Relaxed structures from a DFT study of atomic F adsorbed on hydroxylated α-Al2O3(1-102), with 4.1 terminal OH and 4.1 bridging OH per nm²

They can include metastable forms and reference structures, such as a clean host or a free molecule. Learned potentials proposed many of the starting structures, and made any amorphous part.

A slab (Al60FH20O100, net moment 1 μB), relaxed in r2SCAN+rVV10 with the first 65 atoms held:
181
Lattice="10.7983 0 0 0.6738 11.2722 0 0 0 30" pbc="T T F"
H 9.309 0.597 5
H 5.128 2.852 5.002
H 0.938 5.106 5
H 7.551 7.364 5.001
H 3.372 9.616 5.002
O 9.184 0.006 5.743
O 5 2.26 5.744
O 0.815 4.515 5.743
O 7.428 6.771 5.744
O 3.245 9.024 5.744
H 6.199 1.309 6.363
H 2.016 3.564 6.362
H 8.631 5.818 6.363
H 4.444 8.073 6.362
H 11.059 10.328 6.363
O 6.59 0.655 7.027
O 2.405 2.909 7.026
O 9.019 5.164 7.027
O 4.834 7.418 7.027
O 0.65 9.673 7.026
O 1.938 0.255 7.116
O 8.552 2.51 7.116
O 4.368 4.764 7.116
O 10.981 7.018 7.116
O 6.796 9.273 7.116
Al 8.48 0.653 7.254
Al 4.296 2.907 7.255
Al 10.91 5.162 7.255
Al 6.725 7.416 7.255
Al 2.541 9.671 7.255
Al 1.013 1.689 7.575
Al 7.627 3.944 7.575
Al 3.443 6.198 7.575
Al 10.056 8.452 7.575
Al 5.872 10.707 7.576
O 10.252 0.896 8.113
O 4.387 1.123 8.067
O 6.068 3.151 8.114
O 0.202 3.378 8.067
O 1.883 5.405 8.114
O 6.816 5.633 8.067
O 8.497 7.659 8.114
O 2.631 7.887 8.067
O 4.312 9.914 8.114
O 9.245 10.141 8.067
Al 2.867 0.288 8.807
Al 9.481 2.543 8.807
Al 5.297 4.797 8.807
Al 1.112 7.052 8.807
Al 7.726 9.306 8.807
Al 6.195 1.466 8.877
Al 2.01 3.721 8.877
Al 8.624 5.976 8.878
Al 4.439 8.23 8.877
Al 11.053 10.484 8.877
O 7.992 1.322 9.22
O 1.819 1.793 9.235
O 3.807 3.576 9.22
O 8.433 4.047 9.235
O 10.421 5.831 9.22
O 4.249 6.301 9.235
O 6.236 8.085 9.22
O 10.862 8.556 9.235
O 2.051 10.34 9.22
O 6.678 10.811 9.236
O 10.097 2.154 10.538
O 5.911 4.41 10.536
O 1.723 6.664 10.537
O 8.342 8.918 10.538
O 4.155 11.172 10.537
O 5.492 1.722 10.556
O 1.307 3.975 10.558
O 7.922 6.232 10.557
O 3.737 8.486 10.555
O 10.351 10.738 10.558
Al 8.591 0.924 10.9
Al 1.106 2.059 10.93
Al 4.401 3.178 10.9
Al 7.721 4.316 10.929
Al 11.02 5.438 10.904
Al 3.528 6.571 10.927
Al 6.833 7.689 10.901
Al 10.152 8.822 10.933
Al 2.645 9.94 10.901
Al 5.964 11.076 10.93
O 7.099 0.094 11.629
O 1.23 0.347 11.613
O 2.911 2.348 11.632
O 7.846 2.603 11.609
O 9.525 4.603 11.627
O 3.659 4.858 11.611
O 5.341 6.861 11.631
O 10.275 7.114 11.618
O 1.159 9.11 11.635
O 6.09 9.365 11.613
Al 3.037 0.634 12.31
Al 6.358 1.771 12.334
Al 9.653 2.893 12.309
Al 2.165 4.029 12.34
Al 5.467 5.149 12.303
Al 8.787 6.28 12.341
Al 1.277 7.403 12.336
Al 4.601 8.534 12.339
Al 7.907 9.654 12.31
Al 11.21 10.785 12.347
O 4.847 0.544 12.702
O 9.451 0.975 12.683
O 0.661 2.799 12.711
O 5.267 3.228 12.675
O 7.274 5.051 12.701
O 1.073 5.482 12.681
O 3.093 7.31 12.696
O 7.694 7.737 12.681
O 9.713 9.555 12.712
O 3.512 9.991 12.683
O 2.318 0.9 14.006
O 6.952 1.378 14.018
O 8.942 3.158 14.003
O 2.772 3.621 14.022
O 4.75 5.414 13.998
O 9.377 5.884 14.021
O 0.596 7.661 14.046
O 5.193 8.137 14.034
O 7.182 9.922 13.999
O 1.013 10.396 14.026
Al 4.577 3.479 14.349
Al 5.466 0.154 14.428
Al 8.748 1.229 14.361
Al 1.264 2.395 14.436
Al 7.892 4.657 14.426
Al 0.391 5.773 14.379
Al 3.669 6.907 14.417
Al 6.999 7.998 14.357
Al 2.798 10.233 14.358
Al 10.353 9.141 14.455
O 4.694 1.802 15.121
O 2.188 6.033 15.111
O 7.106 6.312 15.119
O 2.945 8.567 15.134
O 9.547 10.821 15.126
O 10.552 1.574 15.177
O 6.369 3.826 15.162
O 0.509 4.062 15.164
O 8.794 8.336 15.172
O 4.616 10.6 15.166
Al 3.137 1.009 15.653
Al 9.738 3.265 15.67
Al 5.557 5.512 15.65
Al 7.995 10.024 15.658
Al 2.304 4.292 15.908
Al 1.421 7.755 15.874
Al 4.717 8.809 15.929
Al 6.465 2.041 15.981
Al 8.859 6.553 15.973
Al 11.296 11.061 15.991
O 6.389 0.185 16.119
O 2.213 2.444 16.12
O 8.799 4.693 16.12
O 4.605 6.934 16.139
O 11.238 9.222 16.136
O 8.349 2.043 16.214
O 4.177 4.294 16.215
O 10.73 6.544 16.201
O 6.589 8.804 16.204
O 2.408 11.069 16.225
H 8.742 1.39 16.881
H 4.573 3.627 16.868
H 11.043 5.944 16.912
H 6.972 8.154 16.878
H 2.742 10.417 16.88
H 3.147 7.019 17.303
F 4.083 9.341 17.445
O 9.932 0.453 17.5
O 5.75 2.691 17.487
O 1.664 4.992 17.483
O 2.206 7.248 17.52
O 8.159 7.196 17.487
H 5.639 2.109 18.239
H 8.039 6.621 18.242
H 2.063 4.863 18.346
H 10.493 11.145 18.253

A slab (Al60FH20O100, net moment 1 μB), relaxed in r2SCAN+rVV10 with the first 65 atoms held:
181
Lattice="10.7983 0 0 0.6738 11.2722 0 0 0 30" pbc="T T F"
H 9.309 0.597 5
H 5.128 2.852 5.002
H 0.938 5.106 5
H 7.551 7.364 5.001
H 3.372 9.616 5.002
O 9.184 0.006 5.743
O 5 2.26 5.744
O 0.815 4.515 5.743
O 7.428 6.771 5.744
O 3.245 9.024 5.744
H 6.199 1.309 6.363
H 2.016 3.564 6.362
H 8.631 5.818 6.363
H 4.444 8.073 6.362
H 11.059 10.328 6.363
O 6.59 0.655 7.027
O 2.405 2.909 7.026
O 9.019 5.164 7.027
O 4.834 7.418 7.027
O 0.65 9.673 7.026
O 1.938 0.255 7.116
O 8.552 2.51 7.116
O 4.368 4.764 7.116
O 10.981 7.018 7.116
O 6.796 9.273 7.116
Al 8.48 0.653 7.254
Al 4.296 2.907 7.255
Al 10.91 5.162 7.255
Al 6.725 7.416 7.255
Al 2.541 9.671 7.255
Al 1.013 1.689 7.575
Al 7.627 3.944 7.575
Al 3.443 6.198 7.575
Al 10.056 8.452 7.575
Al 5.872 10.707 7.576
O 10.252 0.896 8.113
O 4.387 1.123 8.067
O 6.068 3.151 8.114
O 0.202 3.378 8.067
O 1.883 5.405 8.114
O 6.816 5.633 8.067
O 8.497 7.659 8.114
O 2.631 7.887 8.067
O 4.312 9.914 8.114
O 9.245 10.141 8.067
Al 2.867 0.288 8.807
Al 9.481 2.543 8.807
Al 5.297 4.797 8.807
Al 1.112 7.052 8.807
Al 7.726 9.306 8.807
Al 6.195 1.466 8.877
Al 2.01 3.721 8.877
Al 8.624 5.976 8.878
Al 4.439 8.23 8.877
Al 11.053 10.484 8.877
O 7.992 1.322 9.22
O 1.819 1.793 9.235
O 3.807 3.576 9.22
O 8.433 4.047 9.235
O 10.421 5.831 9.22
O 4.249 6.301 9.235
O 6.236 8.085 9.22
O 10.862 8.556 9.235
O 2.051 10.34 9.22
O 6.678 10.811 9.236
O 10.097 2.152 10.535
O 5.909 4.414 10.538
O 1.727 6.663 10.537
O 8.337 8.915 10.54
O 4.156 11.17 10.538
O 5.492 1.725 10.556
O 1.309 3.978 10.557
O 7.921 6.234 10.559
O 3.735 8.482 10.557
O 10.35 10.737 10.556
Al 8.585 0.921 10.9
Al 1.106 2.06 10.929
Al 4.408 3.186 10.904
Al 7.717 4.317 10.93
Al 11.015 5.432 10.9
Al 3.535 6.562 10.924
Al 6.832 7.689 10.908
Al 10.147 8.824 10.93
Al 2.648 9.944 10.899
Al 5.967 11.078 10.933
O 7.095 0.09 11.622
O 1.234 0.346 11.61
O 2.913 2.351 11.627
O 7.846 2.602 11.604
O 9.529 4.604 11.63
O 3.662 4.861 11.618
O 5.34 6.859 11.643
O 10.276 7.112 11.612
O 1.161 9.112 11.628
O 6.08 9.361 11.618
Al 3.041 0.64 12.307
Al 6.354 1.778 12.333
Al 9.651 2.888 12.304
Al 2.174 4.023 12.34
Al 5.47 5.149 12.34
Al 8.779 6.288 12.343
Al 1.279 7.403 12.305
Al 4.592 8.528 12.334
Al 7.9 9.649 12.317
Al 11.212 10.787 12.339
O 4.846 0.551 12.7
O 9.448 0.969 12.68
O 0.662 2.796 12.698
O 5.266 3.233 12.684
O 7.284 5.046 12.698
O 1.09 5.487 12.685
O 3.093 7.303 12.698
O 7.69 7.74 12.702
O 9.711 9.556 12.704
O 3.514 9.986 12.687
O 2.319 0.909 13.995
O 6.953 1.376 14.008
O 8.94 3.15 13.993
O 2.768 3.636 14.022
O 4.78 5.404 14.048
O 9.396 5.891 14.018
O 0.587 7.67 14.008
O 7.194 9.94 13.979
O 1.008 10.396 14.021
O 5.195 8.109 14.061
Al 5.479 0.167 14.42
Al 8.743 1.214 14.361
Al 1.273 2.403 14.422
Al 4.579 3.523 14.378
Al 7.877 4.638 14.42
Al 0.391 5.748 14.358
Al 3.698 6.872 14.393
Al 7.006 7.998 14.432
Al 10.318 9.176 14.445
Al 2.8 10.247 14.362
O 0.508 4.059 15.112
O 7.143 6.291 15.109
O 2.959 8.57 15.132
O 4.615 10.629 15.144
O 9.534 10.808 15.142
O 10.554 1.57 15.166
O 4.691 1.827 15.15
O 6.384 3.783 15.164
O 2.211 6.091 15.192
O 8.83 8.319 15.188
Al 3.133 1.024 15.648
Al 9.748 3.25 15.651
Al 1.396 7.79 15.671
Al 7.939 10.005 15.683
Al 5.715 5.414 15.925
Al 8.924 6.522 15.896
Al 6.468 2.032 15.975
Al 2.247 4.287 15.972
O 4.704 6.99 16.028
Al 4.799 8.932 15.962
Al 11.31 11.065 15.994
O 6.378 0.2 16.109
O 2.19 2.439 16.118
O 8.835 4.684 16.099
O 6.602 8.821 16.149
O 11.258 9.213 16.129
O 8.352 2.039 16.21
O 4.126 4.305 16.219
O 10.79 6.554 16.208
O 2.415 11.066 16.209
H 8.74 1.391 16.882
H 4.406 3.683 16.92
H 0.378 5.899 16.879
H 2.781 10.416 16.877
H 7.577 7.762 17.316
O 9.954 0.457 17.5
F 5.861 2.585 17.495
O 1.555 4.945 17.481
O 8.16 6.995 17.53
O 3.947 9.324 17.475
O 6.279 5.39 17.615
H 7.429 6.243 17.714
H 6.422 4.505 17.969
H 1.442 4.388 18.251
H 4.412 9.388 18.31
H 10.528 11.172 18.272

A slab (Al60FH20O100, net moment 1 μB), relaxed in r2SCAN+rVV10 with the first 65 atoms held:
181
Lattice="10.7983 0 0 0.6738 11.2722 0 0 0 30" pbc="T T F"
H 9.309 0.597 5
H 5.128 2.852 5.002
H 0.938 5.106 5
H 7.551 7.364 5.001
H 3.372 9.616 5.002
O 9.184 0.006 5.743
O 5 2.26 5.744
O 0.815 4.515 5.743
O 7.428 6.771 5.744
O 3.245 9.024 5.744
H 6.199 1.309 6.363
H 2.016 3.564 6.362
H 8.631 5.818 6.363
H 4.444 8.073 6.362
H 11.059 10.328 6.363
O 6.59 0.655 7.027
O 2.405 2.909 7.026
O 9.019 5.164 7.027
O 4.834 7.418 7.027
O 0.65 9.673 7.026
O 1.938 0.255 7.116
O 8.552 2.51 7.116
O 4.368 4.764 7.116
O 10.981 7.018 7.116
O 6.796 9.273 7.116
Al 8.48 0.653 7.254
Al 4.296 2.907 7.255
Al 10.91 5.162 7.255
Al 6.725 7.416 7.255
Al 2.541 9.671 7.255
Al 1.013 1.689 7.575
Al 7.627 3.944 7.575
Al 3.443 6.198 7.575
Al 10.056 8.452 7.575
Al 5.872 10.707 7.576
O 10.252 0.896 8.113
O 4.387 1.123 8.067
O 6.068 3.151 8.114
O 0.202 3.378 8.067
O 1.883 5.405 8.114
O 6.816 5.633 8.067
O 8.497 7.659 8.114
O 2.631 7.887 8.067
O 4.312 9.914 8.114
O 9.245 10.141 8.067
Al 2.867 0.288 8.807
Al 9.481 2.543 8.807
Al 5.297 4.797 8.807
Al 1.112 7.052 8.807
Al 7.726 9.306 8.807
Al 6.195 1.466 8.877
Al 2.01 3.721 8.877
Al 8.624 5.976 8.878
Al 4.439 8.23 8.877
Al 11.053 10.484 8.877
O 7.992 1.322 9.22
O 1.819 1.793 9.235
O 3.807 3.576 9.22
O 8.433 4.047 9.235
O 10.421 5.831 9.22
O 4.249 6.301 9.235
O 6.236 8.085 9.22
O 10.862 8.556 9.235
O 2.051 10.34 9.22
O 6.678 10.811 9.236
O 10.096 2.155 10.537
O 5.908 4.409 10.537
O 1.728 6.663 10.538
O 8.34 8.919 10.537
O 4.155 11.172 10.538
O 5.491 1.72 10.558
O 1.309 3.977 10.558
O 7.92 6.231 10.557
O 3.737 8.484 10.559
O 10.352 10.74 10.557
Al 8.587 0.924 10.9
Al 1.107 2.062 10.929
Al 4.406 3.183 10.902
Al 7.713 4.315 10.928
Al 11.017 5.435 10.901
Al 3.538 6.569 10.932
Al 6.831 7.688 10.902
Al 10.15 8.823 10.931
Al 2.65 9.942 10.901
Al 5.963 11.076 10.93
O 7.096 0.095 11.631
O 1.233 0.35 11.612
O 2.913 2.351 11.632
O 7.844 2.602 11.61
O 9.525 4.605 11.63
O 3.663 4.859 11.621
O 5.343 6.857 11.635
O 10.275 7.111 11.612
O 1.16 9.112 11.63
O 6.087 9.365 11.613
Al 3.038 0.637 12.312
Al 6.353 1.77 12.338
Al 9.649 2.894 12.307
Al 2.172 4.028 12.344
Al 5.464 5.152 12.332
Al 8.784 6.28 12.34
Al 1.291 7.4 12.311
Al 4.596 8.531 12.349
Al 7.898 9.653 12.308
Al 11.216 10.79 12.339
O 4.845 0.547 12.712
O 9.45 0.975 12.68
O 0.661 2.799 12.704
O 5.265 3.226 12.68
O 7.274 5.05 12.699
O 1.079 5.483 12.683
O 3.098 7.298 12.712
O 7.696 7.738 12.68
O 9.708 9.563 12.701
O 3.512 9.993 12.685
O 2.332 0.906 14.007
O 6.946 1.375 14.024
O 8.926 3.163 13.999
O 2.769 3.635 14.028
O 4.783 5.4 14.049
O 9.377 5.879 14.027
O 0.567 7.669 14.001
O 5.195 8.136 14.029
O 7.18 9.923 13.998
O 1.016 10.398 14.022
Al 5.453 0.143 14.438
Al 8.749 1.223 14.357
Al 1.273 2.395 14.425
Al 4.583 3.503 14.357
Al 7.858 4.662 14.424
Al 0.372 5.75 14.357
Al 6.987 7.992 14.359
Al 10.322 9.172 14.431
Al 2.816 10.246 14.369
Al 3.729 6.886 14.453
O 0.485 4.061 15.123
O 7.133 6.315 15.107
O 2.937 8.564 15.131
O 9.549 10.816 15.122
O 10.557 1.571 15.161
O 4.691 1.821 15.174
O 6.341 3.796 15.168
O 2.173 6.079 15.168
O 8.807 8.344 15.162
O 4.614 10.595 15.178
Al 3.127 1.018 15.678
Al 9.734 3.253 15.652
Al 1.381 7.772 15.66
Al 7.988 10.018 15.657
Al 5.639 5.528 15.84
Al 6.472 2.027 15.954
Al 2.222 4.294 15.959
Al 8.879 6.575 15.973
Al 4.708 8.801 15.997
Al 11.323 11.059 15.98
O 6.392 0.181 16.12
O 2.185 2.449 16.114
O 8.789 4.692 16.127
O 4.612 6.948 16.134
O 11.251 9.205 16.121
O 8.368 2.029 16.191
F 4.07 4.314 16.159
O 10.768 6.553 16.208
O 6.604 8.797 16.206
O 2.413 11.065 16.22
H 8.759 1.376 16.86
H 11.147 5.914 16.883
H 7.044 8.141 16.864
H 2.805 10.41 16.884
O 9.936 0.44 17.486
O 1.595 4.95 17.489
O 6.282 5.07 17.532
O 8.188 7.231 17.486
O 4.004 9.463 17.5
O 6.01 2.646 17.588
H 6.154 3.983 17.68
H 7.786 6.571 18.057
H 10.484 11.121 18.229
H 1.534 4.378 18.254
H 3.896 8.884 18.255
H 6.205 2.121 18.365

A slab (Al60H20O100), relaxed in r2SCAN+rVV10 with the first 65 atoms held:
180
Lattice="10.7983 0 0 0.6738 11.2722 0 0 0 30" pbc="T T F"
H 9.309 0.597 5
H 5.128 2.852 5.002
H 0.938 5.106 5
H 7.551 7.364 5.001
H 3.372 9.616 5.002
O 9.184 0.006 5.743
O 5 2.26 5.744
O 0.815 4.515 5.743
O 7.428 6.771 5.744
O 3.245 9.024 5.744
H 6.199 1.309 6.363
H 2.016 3.564 6.362
H 8.631 5.818 6.363
H 4.444 8.073 6.362
H 11.059 10.328 6.363
O 6.59 0.655 7.027
O 2.405 2.909 7.026
O 9.019 5.164 7.027
O 4.834 7.418 7.027
O 0.65 9.673 7.026
O 1.938 0.255 7.116
O 8.552 2.51 7.116
O 4.368 4.764 7.116
O 10.981 7.018 7.116
O 6.796 9.273 7.116
Al 8.48 0.653 7.254
Al 4.296 2.907 7.255
Al 10.91 5.162 7.255
Al 6.725 7.416 7.255
Al 2.541 9.671 7.255
Al 1.013 1.689 7.575
Al 7.627 3.944 7.575
Al 3.443 6.198 7.575
Al 10.056 8.452 7.575
Al 5.872 10.707 7.576
O 10.252 0.896 8.113
O 4.387 1.123 8.067
O 6.068 3.151 8.114
O 0.202 3.378 8.067
O 1.883 5.405 8.114
O 6.816 5.633 8.067
O 8.497 7.659 8.114
O 2.631 7.887 8.067
O 4.312 9.914 8.114
O 9.245 10.141 8.067
Al 2.867 0.288 8.807
Al 9.481 2.543 8.807
Al 5.297 4.797 8.807
Al 1.112 7.052 8.807
Al 7.726 9.306 8.807
Al 6.195 1.466 8.877
Al 2.01 3.721 8.877
Al 8.624 5.976 8.878
Al 4.439 8.23 8.877
Al 11.053 10.484 8.877
O 7.992 1.322 9.22
O 1.819 1.793 9.235
O 3.807 3.576 9.22
O 8.433 4.047 9.235
O 10.421 5.831 9.22
O 4.249 6.301 9.235
O 6.236 8.085 9.22
O 10.862 8.556 9.235
O 2.051 10.34 9.22
O 6.678 10.811 9.236
O 10.097 2.158 10.533
O 5.906 4.404 10.543
O 1.728 6.663 10.538
O 8.341 8.915 10.537
O 4.157 11.174 10.537
O 5.488 1.724 10.561
O 1.308 3.978 10.558
O 7.919 6.231 10.56
O 3.737 8.484 10.557
O 10.353 10.737 10.553
Al 8.589 0.919 10.894
Al 1.107 2.064 10.928
Al 4.404 3.193 10.908
Al 7.71 4.321 10.93
Al 11.017 5.438 10.903
Al 3.539 6.565 10.936
Al 6.826 7.685 10.908
Al 10.149 8.819 10.929
Al 2.654 9.941 10.898
Al 5.964 11.068 10.925
O 7.095 0.093 11.62
O 1.234 0.35 11.607
O 2.912 2.352 11.633
O 7.848 2.603 11.605
O 9.524 4.61 11.633
O 3.664 4.856 11.627
O 5.34 6.849 11.631
O 10.275 7.112 11.614
O 1.163 9.111 11.627
O 6.083 9.364 11.605
Al 3.031 0.639 12.308
Al 6.347 1.776 12.311
Al 9.65 2.902 12.297
Al 2.173 4.028 12.346
Al 8.778 6.29 12.347
Al 1.297 7.401 12.314
Al 4.591 8.527 12.344
Al 7.9 9.643 12.305
Al 11.225 10.776 12.329
Al 5.461 5.154 12.358
O 4.843 0.55 12.713
O 9.468 0.969 12.659
O 0.658 2.799 12.704
O 5.266 3.227 12.709
O 7.276 5.044 12.707
O 1.081 5.483 12.681
O 3.098 7.297 12.711
O 7.689 7.741 12.697
O 9.711 9.563 12.7
O 3.508 9.998 12.683
O 2.325 0.917 14.003
O 6.995 1.361 13.975
O 8.928 3.15 14.002
O 2.761 3.639 14.033
O 9.387 5.885 14.03
O 0.57 7.672 14.002
O 5.188 8.137 14.003
O 7.197 9.943 13.97
O 1.008 10.402 14.023
O 4.789 5.401 14.075
Al 8.819 1.191 14.322
Al 5.414 0.073 14.406
Al 1.274 2.407 14.426
Al 4.569 3.552 14.408
Al 7.848 4.659 14.435
Al 0.392 5.753 14.353
Al 6.955 8 14.412
Al 10.318 9.175 14.437
Al 2.808 10.233 14.371
Al 3.755 6.913 14.476
O 0.489 4.058 15.114
O 7.132 6.297 15.11
O 2.931 8.573 15.132
O 9.536 10.815 15.137
O 10.538 1.572 15.172
O 4.709 1.834 15.2
O 6.381 3.745 15.202
O 2.171 6.086 15.177
O 8.828 8.331 15.176
O 4.593 10.609 15.166
Al 6.561 1.972 15.645
Al 3.117 1.013 15.665
Al 9.734 3.264 15.652
Al 1.389 7.779 15.661
Al 7.944 9.998 15.67
Al 8.907 6.55 15.881
Al 2.22 4.313 15.963
Al 5.631 5.563 15.983
Al 4.783 8.824 16.044
Al 11.319 11.049 16.006
O 6.381 0.223 16.09
O 2.186 2.446 16.124
O 8.813 4.692 16.127
O 4.605 6.998 16.147
O 6.612 8.829 16.146
O 11.249 9.206 16.131
O 8.32 2.063 16.25
O 4.096 4.326 16.228
O 10.764 6.563 16.218
O 2.405 11.069 16.223
H 8.713 1.377 16.886
H 11.144 5.906 16.883
H 2.821 10.414 16.882
H 4.296 3.828 17.028
H 7.497 7.827 17.2
O 9.917 0.454 17.494
H 7.079 4.583 17.471
O 1.533 4.93 17.494
O 8.107 7.091 17.503
O 4.014 9.527 17.503
O 6.355 5.212 17.589
H 7.426 6.36 17.739
H 1.378 4.33 18.223
H 3.911 8.973 18.277
H 10.492 11.171 18.268
